Relaxed structures: amorphous La46Hf44Ta10 oxide

A learned potential made each cell by melting and quenching, and DFT then relaxed it at 0 K.

A cell of the glass, with its volume free (Hf15La16O64Ta4), relaxed in r2SCAN+rVV10:
99
Lattice="11.1882 0 0 0 11.1882 0 0 0 11.1882" pbc="T T T"
O 8.62 3.63 0.113
O 0.168 10.228 0.081
O 3.835 3.866 0.307
La 2.205 9.21 0.668
La 10.732 5.335 0.974
O 1.903 1.273 1.365
O 0.815 7.302 1.405
La 6.405 10.714 1.364
La 10.525 0.848 1.544
O 6.378 4.536 1.554
O 4.297 6.461 1.642
O 8.285 9.048 1.597
O 3.869 10.511 1.737
La 6.992 6.956 1.777
O 1.511 3.931 1.88
O 7.524 1.779 2.204
Hf 8.215 3.675 2.173
O 10.212 3.296 2.441
O 4.981 1.619 2.523
Ta 3.245 0.841 2.65
O 8.725 5.626 2.636
La 4.112 4.233 2.671
O 5.573 8.798 2.726
O 2.408 8.669 3.197
Hf 0.915 7.313 3.437
Hf 4.113 7.546 3.369
O 10.296 10.673 3.416
O 0.138 5.426 3.543
O 2.695 2.635 3.623
Hf 8.942 9.288 3.572
O 7.271 10.777 3.571
Ta 0.802 3.485 3.664
O 10.114 7.651 3.729
O 0.311 1.748 4.028
O 5.338 5.903 4.036
O 7.43 3.667 4.128
O 2.647 6.18 4.052
Hf 6.668 1.636 4.155
O 2.822 0.149 4.351
O 7.412 8.21 4.455
Hf 9.5 5.716 4.574
O 5.183 3.031 4.799
Hf 5.975 9.669 4.776
O 4.426 8.438 5.162
O 5.467 0.385 5.345
O 10.166 3.95 5.337
Ta 6.161 4.672 5.316
O 1.608 4.056 5.427
O 7.635 5.908 5.371
La 10.251 0.64 5.633
O 8.035 1.383 5.579
O 1.014 7.645 5.607
O 9.275 9.452 5.757
La 2.509 9.578 5.884
La 3.131 2.019 5.954
Hf 2.457 5.997 6.114
O 4.239 4.905 6.371
O 9.737 6.721 6.351
Hf 7.805 7.76 6.491
O 6.563 9.37 6.677
O 0.449 10.26 6.743
Hf 10.643 8.486 6.99
O 0.739 2.038 7.109
Hf 11.14 3.833 7.066
O 6.663 4.117 7.084
O 3.023 0.127 7.443
O 3.022 7.502 7.382
La 7.072 0.599 7.545
O 1.091 5.431 7.491
O 6.576 6.782 7.754
O 4.676 2.152 8.106
Hf 4.984 4.123 8.157
O 8.879 8.355 8.187
O 9.571 0.705 8.327
O 9.76 3.803 8.525
La 4.993 8.232 8.569
O 5.482 10.512 8.794
La 0.799 0.211 8.911
O 0.244 8.569 8.87
O 3.688 5.374 9.074
Ta 3.991 0.483 9.243
O 7.32 2.177 9.228
La 8.108 5.542 9.224
La 1.607 6.671 9.366
O 2.556 1.816 9.686
Hf 9.242 2.085 9.801
O 5.999 4.603 9.827
O 2.853 10.278 9.836
O 1.072 4.689 10.491
O 3.442 7.544 10.489
La 9.525 9.039 10.457
O 11.181 2.067 10.66
O 6.193 7.091 10.701
O 9.327 6.716 10.805
O 4.96 0.786 10.878
Hf 4.579 5.849 10.879
O 8.726 0.513 11.125
La 6.152 2.696 11.178
Hf 1.877 2.998 11.162

A cell of the glass, with its volume free (Hf16La17O65Ta3), relaxed in r2SCAN+rVV10:
101
Lattice="11.3053 0 0 0 11.3053 0 0 0 11.3053" pbc="T T T"
La 4.021 5.195 0.039
O 6.683 4.448 0.066
O 10.806 8.467 0.131
Ta 8.917 8.722 0.088
La 0.342 10.812 0.058
La 0.815 2.993 0.199
O 8.572 6.783 0.175
O 2.407 9.461 0.381
O 5.544 7.025 0.482
Hf 4.274 8.559 0.834
Ta 6.243 2.818 0.98
O 10.186 4.363 0.995
O 2.733 6.997 0.975
O 5.032 10.386 0.959
O 1.947 0.865 1.297
O 4.8 1.74 1.73
O 2.435 4.035 1.717
O 10.752 1.708 1.77
O 8.169 8.929 1.795
O 5.196 4.286 2.047
La 6.943 6.118 2.029
La 8.731 0.326 2.214
O 7.498 2.666 2.366
O 10.952 10.449 2.439
O 4.595 8.541 2.922
Hf 0.913 0.688 3
Hf 3.739 3.096 2.993
La 2.169 6.132 3.208
La 4.402 11.06 3.151
La 9.946 3.652 3.295
O 8.794 6.15 3.446
O 6.676 0.262 3.581
La 9.765 8.481 3.668
O 2.676 1.574 3.776
O 1.986 10.273 3.923
O 8.93 1.864 4.325
O 0.49 4.817 4.313
O 0.52 7.481 4.29
O 8.961 10.501 4.294
O 0.123 1.941 4.364
O 3.268 4.503 4.366
O 5.817 6.314 4.38
Hf 6.956 2.181 4.525
O 4.935 2.459 4.717
O 7.157 4.15 4.913
O 3.005 7.686 4.919
Hf 5.019 8.091 4.954
O 7.196 8.312 4.959
Ta 1.548 8.997 5.199
Hf 7.849 6.149 5.34
O 5.171 10.122 5.325
Hf 7.274 10.314 5.315
O 11.106 9.611 5.718
La 1.733 2.928 5.755
Hf 11.093 5.983 5.8
O 9.543 7.328 5.871
La 10.024 0.595 6.001
La 5.046 4.694 5.994
O 9.372 4.794 6.005
O 7.055 0.943 6.135
O 0.828 0.993 6.675
O 2.265 9.694 6.804
O 6.85 6.049 7.045
O 8.389 10.139 7.028
La 4.87 0.591 7.118
O 0.246 4.318 7.106
O 0.972 7.003 7.063
O 4.683 7.906 7.118
O 2.89 4.628 7.365
O 2.986 1.81 7.791
O 5.518 2.959 7.77
La 10.223 8.627 7.818
Hf 9.549 4.162 7.952
Hf 1.424 0.005 8.256
O 8.369 2.542 8.275
Hf 3.238 8.596 8.37
O 10.679 10.955 8.541
Hf 1.114 5.446 8.65
O 10.293 6.141 8.564
Hf 3.702 3.416 8.712
O 3.385 10.633 8.721
La 6.319 7.104 9.036
La 8.134 0.148 9.137
O 5.912 0.307 9.075
O 5.177 5.034 9.209
O 8.181 4.903 9.322
O 2.496 6.875 9.346
O 1.207 9.168 9.279
Hf 6.739 3.429 9.398
O 10.78 3.816 9.572
O 8.174 8.772 9.623
O 2.264 4.163 9.931
O 1.498 1.029 9.982
O 4.49 8.523 9.958
O 4.764 2.796 10.516
La 3.997 0.387 10.723
Hf 9.814 5.388 10.676
O 0.435 6.049 10.672
Hf 1.443 7.808 10.842
O 7.262 1.953 10.893
O 9.163 10.69 11.263

A cell of the glass, with its volume free (Hf16La16O66Ta4), relaxed in r2SCAN+rVV10:
102
Lattice="11.4338 0 0 0 11.4338 0 0 0 11.4338" pbc="T T T"
O 8.868 0.877 0.196
O 4.477 4.831 0.226
O 8.076 6.175 0.255
Hf 3.26 6.373 0.272
O 1.108 7.342 0.258
Hf 1.375 0.619 0.482
La 6.97 8.685 1.029
O 7.706 3.798 1.105
La 3.182 3.217 1.356
O 10.695 5.721 1.388
O 4.56 7.467 1.362
O 0.779 2.234 1.541
O 11.356 10.903 1.485
La 7.491 1.662 1.748
O 2.81 0.342 1.936
Hf 8.689 5.303 2.043
O 2.222 5.922 2.074
Ta 0.543 7.158 2.117
La 3.697 9.613 2.107
O 10.488 8.372 2.204
O 8.414 10.175 2.473
O 7.767 7.121 2.666
O 1.658 8.625 2.67
O 4.839 2.159 2.79
O 9.552 3.505 2.878
Ta 10.125 10.717 2.924
Hf 11.409 2.576 3.346
O 4.236 4.801 3.264
O 5.591 9.131 3.364
O 9.786 1.031 3.454
O 1.752 3.57 3.624
O 7.103 4.651 3.565
La 5.582 6.742 3.576
O 0.639 6.471 3.96
Hf 5.476 3.466 4.066
Hf 2.485 5.438 4.101
La 3.052 0.983 4.342
O 9.497 5.709 4.254
O 7.117 2.203 4.469
O 0.737 1.144 4.563
La 8.914 7.997 4.57
O 10.618 9.914 4.552
O 3.122 10.134 4.636
Hf 8.602 3.722 4.736
O 3.424 7.144 4.831
La 1.365 8.725 5.045
O 10.649 3.468 5.238
O 5.286 0.232 5.523
O 4.228 2.767 5.51
Hf 11.111 5.453 5.582
O 6.844 7.508 5.587
La 5.114 9.426 5.74
O 5.369 4.958 5.908
O 1.653 5.305 6.004
O 10.859 7.504 6.038
Hf 6.907 1.097 6.199
O 8.109 11.007 6.236
O 7.98 4.865 6.341
La 10.545 0.975 6.453
O 8.557 2.434 6.504
Ta 4.745 3.536 7.218
Hf 6.598 6.182 7.151
O 10.401 5.426 7.464
O 1.56 8.393 7.524
O 1.144 0.085 7.599
O 5.096 7.676 7.64
O 5.783 2.053 7.782
La 2.972 6.33 7.847
O 3.061 3.592 7.93
Hf 9.071 3.926 7.916
O 10.717 2.671 8.047
O 8.841 7.792 7.996
Hf 10.996 7.381 8.093
O 5.284 4.988 8.377
La 8.292 10.036 8.462
O 3.417 10.069 8.642
O 6.028 10.351 8.581
O 9.507 0.412 8.677
Ta 1.521 10.065 8.655
O 7.782 5.485 8.796
O 11.075 9.333 8.867
O 0.945 6.086 8.967
La 1.27 2.951 9.311
O 8.152 2.929 9.381
Hf 4.915 8.797 9.464
Hf 8.319 7.074 9.936
La 4.852 0.614 10.009
O 3.489 7.382 9.967
Hf 9.684 1.783 10.101
O 10.336 7.04 10.111
O 6.426 7.716 10.154
O 10.571 3.884 10.323
O 0.159 1.25 10.423
La 6.524 4.217 10.642
O 1.5 10.338 10.588
O 8.594 9.042 10.74
O 2.804 1.69 10.826
Hf 0.071 5.525 10.862
O 1.889 4.678 11.063
La 10.826 9.248 11.247
O 5.032 9.969 11.241
O 5.898 1.983 11.362

A cell of the glass, with its volume free (Hf16La17O65Ta3), relaxed in r2SCAN+rVV10:
101
Lattice="11.2677 0 0 0 11.2677 0 0 0 11.2677" pbc="T T T"
O 2.136 11.197 0.009
O 6.52 1.345 0.16
La 9.142 1.665 0.233
Hf 5.581 3.229 0.171
O 4.869 10.477 0.233
Hf 3.146 5.76 0.282
Hf 3.228 9.315 0.418
O 0.992 6.041 0.584
O 0.249 1.995 0.827
O 2.626 3.763 0.968
O 9.99 8.886 1.243
O 7.052 5.28 1.341
O 9.774 6.171 1.479
O 1.54 8.521 1.488
Hf 6.181 0.028 1.691
La 0.428 10.803 1.71
La 11.222 4.175 1.921
La 6.044 7.365 1.92
Ta 11.174 7.484 1.939
O 6.908 9.501 1.94
O 5.566 3.187 2.159
O 3.694 6.136 2.173
O 8.127 0.634 2.307
O 8.938 3.323 2.451
O 3.834 9.463 2.47
O 2.064 0.985 2.706
Hf 7.061 4.205 3.042
O 5.254 0.624 3.347
O 0.612 6.204 3.257
La 8.763 9.697 3.339
La 3.519 3.915 3.385
O 10.622 0.627 3.531
O 11.007 8.607 3.498
O 7.842 7.439 3.612
Hf 3.38 11.112 3.685
O 1.268 3.544 3.761
La 2.593 7.697 3.837
O 5.802 5.486 3.907
Hf 8.952 1.849 4.067
O 1.88 9.995 4.363
Hf 0.866 1.697 4.455
O 7.311 2.97 4.584
O 3.034 5.583 4.909
O 2.88 1.491 5.029
O 10.433 2.774 5.118
O 8.178 0.534 5.326
La 0.646 5.22 5.55
Hf 8.067 7.419 5.56
O 6.773 9.085 5.633
O 9.267 9.093 5.572
O 4.302 7.883 5.684
O 4.08 10.757 5.685
La 5.724 1.646 5.788
Hf 4.936 5.728 5.821
La 0.242 9.422 5.911
O 4.732 3.757 5.978
O 9.693 6.3 5.97
O 1.361 7.431 6.142
O 0.526 0.71 6.251
Ta 5.174 9.436 6.478
O 6.754 6.26 6.579
O 1.741 3.198 6.821
Hf 2.5 0.641 6.927
O 6.143 11.026 7.242
La 8.417 10.491 7.293
O 8.989 3.991 7.45
O 2.1 10.05 7.606
O 4.069 1.435 7.759
La 11.069 2.572 7.756
O 4.305 5.919 7.767
Hf 9.32 6.052 7.944
O 11.254 5.261 7.987
O 8.335 7.862 7.964
La 2.638 7.666 8.078
O 6.283 2.666 8.227
La 3.531 3.704 8.294
O 4.861 8.882 8.276
O 10.647 9.821 8.322
Ta 7.869 3.333 8.818
O 1.522 1.073 8.885
O 9.004 1.842 9.073
La 6.033 6.941 9.146
O 7.796 5.336 9.192
La 5.484 0.244 9.474
Hf 0.91 10.507 9.457
O 2.304 5.876 9.619
O 7.608 10.489 9.58
O 1.26 3.427 9.774
O 10.031 6.632 9.876
Hf 0.382 5.29 9.99
O 1.98 8.903 10.045
La 9.131 8.975 10.277
O 4.069 2.228 10.511
O 4.823 4.92 10.609
O 7.542 3.535 10.779
O 10.642 10.942 10.807
O 10.094 4.157 10.861
O 7.453 7.316 11.03
Hf 2.013 2.079 11.067
Hf 8.529 5.554 11.249
O 4.189 7.589 11.193

A cell of the glass, with its volume free (Hf15La16O64Ta4), relaxed in r2SCAN+rVV10:
99
Lattice="11.3594 0 0 0 11.3594 0 0 0 11.3594" pbc="T T T"
O 10.869 6.286 0.061
O 0.155 1.633 0.243
Ta 11.236 3.436 0.266
La 7.561 3.064 0.43
O 6.096 10.434 0.709
O 5.471 2.046 0.914
Ta 7.693 9.314 0.881
O 1.278 4.392 1.276
O 2.207 7.33 1.345
La 3.025 9.707 1.486
La 3.66 3.451 1.641
O 9.371 8.453 1.579
O 0.667 10.036 1.691
La 9.183 6.112 1.812
O 10.23 3.641 1.891
O 3.499 0.4 2.327
O 8.141 1.71 2.289
O 4.887 5.279 2.337
O 7.744 4.382 2.605
La 11.231 0.669 2.662
O 7.177 7.049 2.747
La 6.04 0.546 2.754
O 7.501 9.923 2.773
O 1.541 2.324 2.97
O 11.093 6.081 3.196
O 4.813 8.655 3.268
Hf 0.46 4.206 3.385
La 3.238 6.85 3.396
O 4.677 2.392 3.748
O 2.425 4.673 3.677
Hf 6.314 5.35 3.672
Hf 8.567 2.9 3.895
La 10.96 8.436 3.92
Hf 6.666 8.539 4.032
Hf 2.915 1.269 4.073
O 1.966 8.678 4.18
O 10.171 10.691 4.235
O 10.565 2.667 4.355
O 1.485 0.013 4.693
O 8.1 1.117 4.845
O 6.865 3.629 4.805
O 8.613 8.715 5.003
O 4.107 11.244 5.005
O 4.585 5.026 5.069
O 6.588 6.801 5.207
O 9.123 4.514 5.391
O 6.671 10.261 5.395
Ta 8.647 10.71 5.353
O 0.675 4.571 5.455
Hf 2.589 9.893 5.599
Hf 5.214 3.054 5.664
Hf 2.614 4.642 5.788
O 3.128 2.546 5.868
O 10.812 7.538 6.017
O 2.693 6.591 6.131
Hf 10.577 3.494 6.443
O 4.337 9.077 6.421
La 8.806 6.537 6.499
Hf 5.258 10.91 6.749
O 5.839 1.511 6.767
La 4.97 6.913 6.926
O 9.145 10.776 7.143
O 0.627 2.286 7.329
O 1.655 9.334 7.288
O 5.395 4.196 7.416
O 9.358 2.341 7.526
O 3.318 0.095 7.598
La 0.896 7.08 7.634
O 10.629 5.072 7.817
Hf 2.555 2.066 7.902
O 2.693 4.256 7.865
O 7.123 7.505 8.112
La 7.292 2.912 8.24
O 6.098 10.485 8.52
O 8.231 5.195 8.589
La 8.108 9.455 8.829
Hf 2.008 10.411 9.008
La 10.619 1.136 9.056
O 9.909 7.316 9.13
O 4.902 6.384 9.172
O 1.585 0.98 9.292
O 4.03 2.38 9.323
Hf 4.283 4.408 9.276
O 0.039 10.244 9.467
Ta 9.963 5.475 9.68
Hf 6.87 6.266 9.769
O 1.502 7.561 9.915
O 7.327 1.508 10.013
O 6.155 4.305 10.142
O 0.51 4.563 10.081
La 5.213 0.5 10.362
O 9.707 3.381 10.395
O 3.205 10.226 10.564
O 3.266 4.86 10.956
O 8.417 5.55 11.022
O 7.148 7.975 10.979
O 8.801 10.209 11.029
Hf 1.675 6.069 11.242
La 11.049 8.809 11.247

A cell of the glass, with its volume free (Hf16La17O65Ta3), relaxed in r2SCAN+rVV10:
101
Lattice="11.3907 0 0 0 11.3907 0 0 0 11.3907" pbc="T T T"
O 7.579 9.947 0.12
O 5.363 7.452 0.178
O 7.459 1.329 0.399
O 1.598 5.769 0.538
O 10.113 4.062 0.563
La 3.48 0.419 0.956
La 0.794 8.011 1.035
La 8.469 5.74 1.131
O 1.379 1.503 1.171
Hf 5.972 8.974 1.235
O 10.323 9.828 1.163
O 1.746 10.21 1.15
La 4.093 5.906 1.264
O 4.607 3.455 1.481
O 10.046 1.382 1.603
La 0.553 3.649 1.749
Hf 0.156 11.367 1.794
O 6.246 5.416 2.241
O 10.442 7.084 2.187
Hf 8.143 1.504 2.311
O 7.422 8.025 2.273
O 5.17 10.537 2.253
O 7.87 3.553 2.481
O 4.32 8.087 2.612
Ta 5.588 3.719 3.129
O 6.203 1.854 3.284
O 1.589 6.498 3.329
La 9.149 9.248 3.27
O 7.808 11.168 3.312
O 3.187 0.326 3.429
O 10.65 4.319 3.651
O 11.24 10.924 3.723
O 4.33 5.45 3.796
Hf 4.259 9.962 3.91
O 1.157 2.388 4.005
Hf 11.052 6.313 4.012
La 6.627 6.8 4.157
O 4.087 2.978 4.263
Hf 8.687 4.065 4.335
O 8.926 6.095 4.266
Hf 3.291 7.082 4.279
O 2.433 9.076 4.346
O 8.707 1.931 4.363
O 10.914 8.364 4.622
Ta 2.68 1.661 4.693
O 6.628 4.399 4.761
Hf 6.905 0.822 4.976
O 4.973 8.334 5.031
O 7.978 8.449 5.319
Hf 0.834 9.84 5.266
O 5.265 11.052 5.325
La 10.724 1.426 5.638
O 1.725 0.209 5.693
O 0.177 6.155 6.052
O 3.308 6.494 6.175
O 9.006 3.677 6.262
O 7.931 11.122 6.321
O 6.333 2.081 6.502
O 3.219 2.157 6.506
La 4.533 4.207 6.6
La 9.813 7.98 6.782
La 6.347 9.184 6.794
O 10.697 10.674 6.844
O 0.618 2.654 7.01
O 1.091 8.696 6.975
Hf 1.708 6.769 7.364
Hf 7.775 2.947 7.714
La 10.714 4.498 7.746
O 8.956 6.18 7.654
O 9.55 1.707 7.822
La 4.528 0.59 7.887
O 2.338 4.751 7.891
O 4.21 9.765 7.9
Hf 8.815 11.25 8.143
O 6.44 4.435 8.156
Hf 2.073 2.642 8.345
O 6.356 7.322 8.364
O 4.114 2.884 8.643
O 9.012 9.236 8.589
O 0.333 6.209 8.839
La 0.825 10.283 8.784
O 6.782 10.636 8.83
O 2.239 0.706 8.955
O 8.854 4.014 9.15
Hf 7.678 6 9.148
O 7.46 1.518 9.244
O 2.516 7.298 9.19
La 4.562 8.176 9.53
O 0.986 3.508 9.861
O 9.945 11.224 9.923
Hf 1.877 5.385 9.975
O 11.368 8.771 10.343
La 5.465 3.484 10.427
O 3.836 5.171 10.444
O 5.001 1.106 10.505
Ta 6.583 0.032 10.57
La 9.618 2.288 10.57
O 8.691 7.268 10.578
Hf 9.42 9.176 10.617
O 7.071 5.047 10.853
O 5.096 10.117 11.057
